Relaxed structures from a DFT study of these cases:
- Re (P63/mmc)
- pseudomorphic Re on Al(110)

They can include metastable forms and reference structures, such as a clean host or a free molecule. Learned potentials proposed many of the starting structures, and made any amorphous part.

Whole layers (Al11Re), relaxed in r2SCAN+rVV10 with the first 3 atoms held:
12
Lattice="2.821 0 0 0 3.9895 0 0 0 36.1" pbc="T T F"
Al 0 0 2
Al 1.411 1.995 3.411
Al 0 0 4.821
Al 1.411 1.995 6.208
Al 0 0 7.632
Al 1.411 1.995 9.06
Al 0 0 10.478
Al 1.411 1.995 11.865
Al 0 0 13.274
Al 1.411 1.995 14.681
Al 0 0 16.343
Re 1.411 1.995 17.132

Whole layers (Al11Re), relaxed in PBEsol with the first 3 atoms held:
12
Lattice="2.8386 0 0 0 4.0143 0 0 0 36.3245" pbc="T T F"
Al 0 0 2.012
Al 1.419 2.007 3.432
Al 0 0 4.851
Al 1.419 2.007 6.246
Al 0 0 7.676
Al 1.419 2.007 9.112
Al 0 0 10.536
Al 1.419 2.007 11.927
Al 0 0 13.347
Al 1.419 2.007 14.753
Al 0 0 16.469
Re 1.419 2.007 17.204

Whole layers (Al11Re), relaxed in rev-vdW-DF2 with the first 3 atoms held:
12
Lattice="2.8594 0 0 0 4.0438 0 0 0 36.5913" pbc="T T F"
Al 0 0 2.027
Al 1.43 2.022 3.457
Al 0 0 4.887
Al 1.43 2.022 6.288
Al 0 0 7.728
Al 1.43 2.022 9.176
Al 0 0 10.609
Al 1.43 2.022 12.005
Al 0 0 13.435
Al 1.43 2.022 14.847
Al 0 0 16.614
Re 1.43 2.022 17.31

Whole layers (Al11Re), relaxed in RPBE with the first 3 atoms held:
12
Lattice="2.8748 0 0 0 4.0656 0 0 0 36.7888" pbc="T T F"
Al 0 0 2.038
Al 1.437 2.033 3.476
Al 0 0 4.913
Al 1.437 2.033 6.324
Al 0 0 7.771
Al 1.437 2.033 9.226
Al 0 0 10.666
Al 1.437 2.033 12.074
Al 0 0.001 13.51
Al 1.437 2.034 14.933
Al 0 0.001 16.672
Re 1.437 2.034 17.412

Whole layers (Al11Re2), relaxed in r2SCAN+rVV10 with the first 3 atoms held:
13
Lattice="2.821 0 0 0 3.9895 0 0 0 36.1" pbc="T T F"
Al 0 0 2
Al 1.411 1.995 3.411
Al 0 0 4.821
Al 1.415 1.995 6.221
Al 0.008 0 7.642
Al 1.421 1.995 9.062
Al 0.009 0.001 10.472
Al 1.419 1.996 11.885
Al 0.001 0.001 13.289
Al 1.416 1.996 14.725
Al 2.804 0.002 16.056
Re 1.363 1.996 17.439
Re 2.581 0.001 18.499

Whole layers (Al11Re2), relaxed in PBEsol with the first 3 atoms held:
13
Lattice="2.8386 0 0 0 4.0143 0 0 0 36.3245" pbc="T T F"
Al 0 0 2.012
Al 1.419 2.007 3.432
Al 0 0 4.851
Al 1.424 2.007 6.261
Al 0.006 0 7.684
Al 1.427 2.007 9.111
Al 0.004 0 10.523
Al 1.421 2.007 11.946
Al 2.832 0 13.353
Al 1.417 2.007 14.797
Al 2.819 0 16.117
Re 1.363 2.007 17.512
Re 2.593 0 18.547

Whole layers (Al11Re2), relaxed in rev-vdW-DF2 with the first 3 atoms held:
13
Lattice="2.8594 0 0 0 4.0438 0 0 0 36.5913" pbc="T T F"
Al 0 0 2.027
Al 1.43 2.022 3.457
Al 0 0 4.887
Al 1.431 2.022 6.303
Al 2.859 0 7.734
Al 1.428 2.022 9.17
Al 2.852 0 10.589
Al 1.418 2.022 12.022
Al 2.835 4.043 13.433
Al 1.411 2.021 14.884
Al 2.821 4.042 16.203
Re 1.357 2.02 17.602
Re 2.584 4.042 18.642

Whole layers (Al11Re2), relaxed in RPBE with the first 3 atoms held:
13
Lattice="2.8748 0 0 0 4.0656 0 0 0 36.7888" pbc="T T F"
Al 0 0 2.038
Al 1.437 2.033 3.476
Al 0 0 4.913
Al 1.444 2.033 6.34
Al 0.009 0 7.781
Al 1.45 2.033 9.226
Al 0.01 0 10.655
Al 1.447 2.033 12.096
Al 2.875 0 13.52
Al 1.443 2.033 14.981
Al 2.859 0 16.318
Re 1.389 2.032 17.732
Re 2.611 4.065 18.776

Whole layers (Al11Re2), relaxed in r2SCAN+rVV10 with the first 3 atoms held:
13
Lattice="2.821 0 0 0 3.9895 0 0 0 36.1" pbc="T T F"
Al 0 0 2
Al 1.411 1.995 3.411
Al 0 0 4.821
Al 1.411 1.995 6.221
Al 0 0 7.641
Al 1.411 1.995 9.061
Al 0 0 10.469
Al 1.411 1.995 11.883
Al 0 0 13.288
Al 1.411 1.995 14.724
Al 0 0 16.052
Re 1.411 1.995 17.433
Re 0 0 18.5

Whole layers (Al11Re2), relaxed in r2SCAN+rVV10 with the first 3 atoms held:
13
Lattice="2.821 0 0 0 3.9895 0 0 0 36.1" pbc="T T F"
Al 0 0 2
Al 1.411 1.995 3.411
Al 0 0 4.821
Al 1.411 1.995 6.218
Al 0 0 7.644
Al 1.411 1.995 9.066
Al 0 0 10.477
Al 1.411 1.995 11.875
Al 0 0 13.312
Al 1.411 1.995 14.679
Al 0 0 16.224
Re 1.411 1.995 17.332
Re 1.411 0 18.646

Whole layers (Al11Re2), relaxed in r2SCAN+rVV10 with the first 3 atoms held:
13
Lattice="2.821 0 0 0 3.9895 0 0 0 36.1" pbc="T T F"
Al 0 0 2
Al 1.411 1.995 3.411
Al 0 0 4.821
Al 1.411 1.995 6.226
Al 0 0 7.647
Al 1.411 1.995 9.07
Al 0 0 10.481
Al 1.411 1.995 11.917
Al 0 0 13.295
Al 1.411 1.995 14.838
Al 0 0 15.966
Re 0 1.995 17.423
Re 1.411 0 18.326

Whole layers (Al11Re2), relaxed in r2SCAN+rVV10 with the first 3 atoms held:
13
Lattice="2.821 0 0 0 3.9895 0 0 0 36.1" pbc="T T F"
Al 0 0 2
Al 1.411 1.995 3.411
Al 0 0 4.821
Al 1.411 1.995 6.22
Al 0 0 7.644
Al 1.411 1.995 9.07
Al 0 0 10.464
Al 1.411 1.995 11.913
Al 0 0 13.265
Al 1.411 1.995 14.863
Al 0 0 15.943
Re 0 1.995 17.426
Re 0 0 18.692

Whole layers (Al11Re2), relaxed in r2SCAN+rVV10 with the first 3 atoms held:
13
Lattice="2.821 0 0 0 3.9895 0 0 0 36.1" pbc="T T F"
Al 0 0 2
Al 1.411 1.995 3.411
Al 0 0 4.821
Al 1.408 1.996 6.221
Al 2.819 0.002 7.642
Al 1.408 1.998 9.062
Al 0.002 0.004 10.472
Al 1.415 2 11.886
Al 0.013 0.006 13.29
Al 1.421 2.002 14.725
Al 0.034 0.008 16.057
Re 1.474 2.003 17.44
Re 0.256 0.008 18.499

Whole layers (Al11Re3), relaxed in PBEsol with the first 3 atoms held:
14
Lattice="2.8386 0 0 0 4.0143 0 0 0 36.3245" pbc="T T F"
Al 0 0 2.012
Al 1.419 2.007 3.432
Al 0 0 4.851
Al 1.417 2.007 6.253
Al 2.834 0 7.678
Al 1.413 2.007 9.109
Al 2.831 0 10.531
Al 1.411 2.007 11.937
Al 2.828 0 13.366
Al 1.41 2.007 14.761
Al 2.827 0 16.268
Re 1.406 2.007 17.427
Re 2.826 0 18.9
Re 1.406 2.007 19.847

Whole layers (Al11Re3), relaxed in rev-vdW-DF2 with the first 3 atoms held:
14
Lattice="2.8594 0 0 0 4.0438 0 0 0 36.5913" pbc="T T F"
Al 0 0 2.027
Al 1.43 2.022 3.457
Al 0 0 4.887
Al 1.427 2.022 6.295
Al 2.854 0 7.729
Al 1.423 2.022 9.169
Al 2.851 0 10.601
Al 1.423 2.022 12.013
Al 2.853 0 13.453
Al 1.427 2.022 14.846
Al 2.856 0.001 16.372
Re 1.424 2.023 17.524
Re 2.859 0.001 19.011
Re 1.422 2.023 19.957

Whole layers (Al11Re3), relaxed in RPBE with the first 3 atoms held:
14
Lattice="2.8748 0 0 0 4.0656 0 0 0 36.7888" pbc="T T F"
Al 0 0 2.038
Al 1.437 2.033 3.476
Al 0 0 4.913
Al 1.433 2.033 6.331
Al 2.868 0 7.774
Al 1.427 2.033 9.223
Al 2.862 0 10.663
Al 1.424 2.033 12.084
Al 2.86 0.001 13.532
Al 1.423 2.034 14.94
Al 2.86 0.001 16.472
Re 1.42 2.034 17.641
Re 2.862 0.001 19.137
Re 1.417 2.034 20.086

Whole layers (Al11Re3), relaxed in r2SCAN+rVV10 with the first 3 atoms held:
14
Lattice="2.821 0 0 0 3.9895 0 0 0 36.1" pbc="T T F"
Al 0 0 2
Al 1.411 1.995 3.411
Al 0 0 4.821
Al 1.411 1.995 6.215
Al 0 0 7.636
Al 1.411 1.994 9.06
Al 0 0 10.477
Al 1.411 1.994 11.876
Al 0 0 13.299
Al 1.411 1.994 14.692
Al 0 0 16.185
Re 1.411 1.995 17.359
Re 0 0 18.833
Re 1.41 1.995 19.794

Whole layers (Al11Re3), relaxed in r2SCAN+rVV10 with the first 3 atoms held:
14
Lattice="2.821 0 0 0 3.9895 0 0 0 36.1" pbc="T T F"
Al 0 0 2
Al 1.411 1.995 3.411
Al 0 0 4.821
Al 1.411 1.995 6.219
Al 0 0 7.642
Al 1.411 1.995 9.064
Al 0 0 10.476
Al 1.411 1.994 11.887
Al 0 3.989 13.299
Al 1.411 1.994 14.719
Al 0 3.989 16.081
Re 1.411 1.994 17.409
Re 0 3.989 18.62
Re 0 1.994 19.898

Whole layers (Al11Re3), relaxed in r2SCAN+rVV10 with the first 3 atoms held:
14
Lattice="2.821 0 0 0 3.9895 0 0 0 36.1" pbc="T T F"
Al 0 0 2
Al 1.411 1.995 3.411
Al 0 0 4.821
Al 1.411 1.995 6.215
Al 0 0 7.639
Al 1.411 1.995 9.062
Al 0 0 10.482
Al 1.411 1.994 11.874
Al 0 0 13.299
Al 1.411 1.994 14.671
Al 0 3.989 16.269
Re 1.411 1.994 17.291
Re 1.411 3.989 18.892
Re 0 1.994 19.657

Whole layers (Al11Re3), relaxed in r2SCAN+rVV10 with the first 3 atoms held:
14
Lattice="2.821 0 0 0 3.9895 0 0 0 36.1" pbc="T T F"
Al 0 0 2
Al 1.411 1.995 3.411
Al 0 0 4.821
Al 1.411 1.995 6.22
Al 0 0 7.646
Al 1.411 1.995 9.07
Al 0 0 10.492
Al 1.411 1.995 11.885
Al 0 0 13.33
Al 1.411 1.994 14.69
Al 0 0 16.287
Re 1.411 1.994 17.325
Re 1.411 0 18.898
Re 1.411 1.994 20.19

Whole layers (Al11Re3), relaxed in r2SCAN+rVV10 with the first 3 atoms held:
14
Lattice="2.821 0 0 0 3.9895 0 0 0 36.1" pbc="T T F"
Al 0 0 2
Al 1.411 1.995 3.411
Al 0 0 4.821
Al 1.411 1.995 6.223
Al 0 0 7.639
Al 1.411 1.994 9.073
Al 0 3.989 10.47
Al 1.411 1.994 11.927
Al 0 3.989 13.271
Al 1.411 1.994 14.849
Al 0 3.989 15.965
Re 0 1.994 17.384
Re 1.411 3.989 18.776
Re 0 1.994 19.801

Whole layers (Al11Re3), relaxed in r2SCAN+rVV10 with the first 3 atoms held:
14
Lattice="2.821 0 0 0 3.9895 0 0 0 36.1" pbc="T T F"
Al 0 0 2
Al 1.411 1.995 3.411
Al 0 0 4.821
Al 1.411 1.995 6.225
Al 0 0 7.643
Al 1.411 1.994 9.071
Al 0 3.989 10.465
Al 1.411 1.994 11.924
Al 0 3.988 13.271
Al 1.411 1.993 14.852
Al 0 3.988 15.945
Re 0 1.993 17.461
Re 1.411 3.988 18.448
Re 1.411 1.993 19.81

Whole layers (Al11Re3), relaxed in r2SCAN+rVV10 with the first 3 atoms held:
14
Lattice="2.821 0 0 0 3.9895 0 0 0 36.1" pbc="T T F"
Al 0 0 2
Al 1.411 1.995 3.411
Al 0 0 4.821
Al 1.411 1.995 6.22
Al 0 0 7.641
Al 1.411 1.995 9.07
Al 0 0 10.463
Al 1.411 1.995 11.919
Al 0 0 13.248
Al 1.411 1.995 14.841
Al 0 0 15.921
Re 0 1.995 17.344
Re 0 0 18.898
Re 1.411 1.995 19.701

Whole layers (Al11Re3), relaxed in r2SCAN+rVV10 with the first 3 atoms held:
14
Lattice="2.821 0 0 0 3.9895 0 0 0 36.1" pbc="T T F"
Al 0 0 2
Al 1.411 1.995 3.411
Al 0 0 4.821
Al 1.411 1.995 6.227
Al 0 0 7.646
Al 1.411 1.995 9.08
Al 0 0 10.467
Al 1.411 1.995 11.938
Al 0 0 13.27
Al 1.411 1.995 14.875
Al 0 0 15.931
Re 0 1.995 17.387
Re 0 0 18.912
Re 0 1.995 20.228

Whole layers (Al11Re), relaxed in r2SCAN+rVV10 with the first 3 atoms held:
12
Lattice="2.821 0 0 0 3.9895 0 0 0 36.1" pbc="T T F"
Al 0 0 2
Al 1.411 1.995 3.411
Al 0 0 4.821
Al 1.411 1.995 6.204
Al 0 0 7.617
Al 1.411 1.995 9.04
Al 0 0 10.436
Al 1.411 1.995 11.852
Al 0 0 13.233
Al 1.411 1.995 14.607
Re 0 0 15.861
Al 1.411 1.995 17.128

Whole layers (Al11Re), relaxed in PBEsol with the first 3 atoms held:
12
Lattice="2.8386 0 0 0 4.0143 0 0 0 36.3245" pbc="T T F"
Al 0 0 2.012
Al 1.419 2.007 3.432
Al 0 0 4.851
Al 1.419 2.007 6.24
Al 0 0 7.657
Al 1.419 2.007 9.084
Al 0 0 10.482
Al 1.419 2.007 11.901
Al 0 0 13.283
Al 1.419 2.007 14.66
Re 0 0 15.904
Al 1.419 2.007 17.173

Whole layers (Al11Re), relaxed in rev-vdW-DF2 with the first 3 atoms held:
12
Lattice="2.8594 0 0 0 4.0438 0 0 0 36.5913" pbc="T T F"
Al 0 0 2.027
Al 1.43 2.022 3.457
Al 0 0 4.887
Al 1.43 2.022 6.279
Al 0 0 7.704
Al 1.43 2.022 9.141
Al 0 0 10.545
Al 1.43 2.022 11.97
Al 0 0 13.347
Al 1.43 2.022 14.737
Re 0 0 15.965
Al 1.43 2.022 17.268

Whole layers (Al11Re), relaxed in RPBE with the first 3 atoms held:
12
Lattice="2.8748 0 0 0 4.0656 0 0 0 36.7888" pbc="T T F"
Al 0 0 2.038
Al 1.437 2.033 3.476
Al 0 0 4.913
Al 1.437 2.033 6.317
Al 0 0 7.75
Al 1.437 2.033 9.194
Al 0 0 10.609
Al 1.437 2.033 12.044
Al 0 0 13.437
Al 1.437 2.033 14.831
Re 0 0 16.087
Al 1.437 2.033 17.377
